Relaxed surfaces of Ba3Bi2O6 (I4/mmm)

Miller indices refer to the conventional cell with roughly a = 4.6 Å, c = 20.6 Å. A slab's termination, or an adsorbate's site, needn't be the most stable one. Unless it was free, the lattice is the bulk crystal's, which may come from another functional.

A (101) slab (9 Ba, 6 Bi and 18 O atoms), relaxed in r2SCAN with the first 11 atoms held:
33
Lattice="4.5686 0 0 -2.2843 10.4415 0 0 0 28.3474" pbc="T T F"
O 0 1.343 12.358
Bi 2.284 1.355 12.361
O 2.284 3.396 12.818
Ba 2.284 5.846 13.367
O 0 7.599 13.76
Ba 2.284 9.442 14.174
O 2.284 0.843 14.587
Ba 0 2.596 14.98
O 0 5.047 15.529
Bi 0 7.087 15.987
O 2.284 7.099 15.989
Bi 2.284 2.553 8.081
O 0 2.275 8.375
O 2.284 4.275 9.228
Ba 2.284 6.757 9.245
O 0 8.262 9.253
Ba 0 0.012 9.656
O 2.284 1.369 9.828
Ba 0 3.647 10.674
O 0 6.092 11.25
Bi 0 8.163 11.468
O 2.284 8.067 11.572
O 0 0.375 16.775
Bi 2.284 0.28 16.879
O 2.284 2.35 17.097
Ba 2.284 4.796 17.674
O 0 7.074 18.519
Ba 2.284 8.431 18.691
O 2.284 0.181 19.094
Ba 0 1.685 19.102
O 0 4.168 19.119
O 2.284 6.168 19.973
Bi 0 5.889 20.266

A (110) slab (12 Ba, 8 Bi and 24 O atoms), relaxed in r2SCAN with the first 18 atoms held:
44
Lattice="6.461 0 0 -3.2305 10.1885 0 0 0 28.7219" pbc="T T F"
Ba 3.23 0 12.746
Bi 0 1.901 12.746
Ba 3.23 3.685 12.746
O 0 3.992 12.746
O 3.23 6.196 12.746
Ba 0 6.503 12.746
Bi 3.23 8.288 12.746
O 1.615 1.889 14.361
O 4.846 1.889 14.361
O -1.615 8.3 14.361
O 1.615 8.3 14.361
Ba 0 0 15.976
Bi 3.23 1.901 15.976
Ba 0 3.685 15.976
O 3.23 3.992 15.976
O 0 6.196 15.976
Ba 3.23 6.503 15.976
Bi 0 8.288 15.976
O 0.862 2.112 8.536
O -2.368 8.077 8.536
Bi 2.762 2.01 9.361
Bi -0.468 8.179 9.361
Ba 6.209 0 9.615
Ba -0.537 3.777 9.759
O 3.156 3.981 9.838
O -0.075 6.207 9.838
Ba 2.693 6.412 9.759
O 1.8 1.668 11.178
O 4.827 1.811 11.177
O 1.596 8.377 11.177
O -1.43 8.521 11.178
O 5.031 1.668 17.544
O 1.596 1.811 17.545
O -1.634 8.377 17.545
O 1.8 8.521 17.544
O -0.075 3.981 18.884
O 3.156 6.207 18.884
Ba 2.693 3.777 18.963
Ba -0.537 6.412 18.963
Ba 2.979 0 19.107
Bi -0.468 2.01 19.361
Bi 2.762 8.179 19.361
O 4.093 2.112 20.186
O 0.862 8.077 20.186

A (100) slab (15 Ba, 10 Bi and 30 O atoms), relaxed in r2SCAN with the first 11 atoms held:
55
Lattice="4.5686 0 0 0 20.3771 0 0 0 24.9372" pbc="T T F"
Ba 0 0 12.469
O 2.284 1.889 12.469
Ba 0 3.685 12.469
O 0 6.196 12.469
Bi 0 8.288 12.469
O 2.284 8.3 12.469
Bi 0 12.09 12.469
O 2.284 12.077 12.469
O 0 14.181 12.469
Ba 0 16.692 12.469
O 2.284 18.488 12.469
O 2.284 1.869 7.871
O 2.284 18.508 7.871
Ba 0 0 7.97
Bi 0 7.985 8.066
Bi 0 12.392 8.066
Ba 0 3.633 8.224
Ba 0 16.744 8.224
O 2.284 8.146 8.372
O 2.284 12.231 8.372
O 0 6.005 8.659
O 0 14.372 8.659
O 0 8.518 10.126
Ba 2.284 10.189 10.121
O 0 11.86 10.126
O 0 1.798 10.163
Bi 2.284 1.788 10.153
O 2.284 3.868 10.176
O 2.284 16.509 10.176
O 0 18.579 10.163
Bi 2.284 18.589 10.153
Ba 2.284 6.428 10.308
Ba 2.284 13.949 10.308
Ba 2.284 6.428 14.629
Ba 2.284 13.949 14.629
O 0 1.798 14.774
Bi 2.284 1.788 14.784
O 2.284 3.868 14.761
O 0 8.518 14.812
Ba 2.284 10.189 14.817
O 0 11.86 14.812
O 2.284 16.509 14.761
O 0 18.579 14.774
Bi 2.284 18.589 14.784
O 0 6.005 16.278
O 0 14.372 16.278
O 2.284 8.146 16.565
O 2.284 12.231 16.565
Ba 0 3.633 16.713
Ba 0 16.744 16.713
Bi 0 7.985 16.871
Bi 0 12.392 16.871
Ba 0 0 16.967
O 2.284 1.869 17.067
O 2.284 18.508 17.067
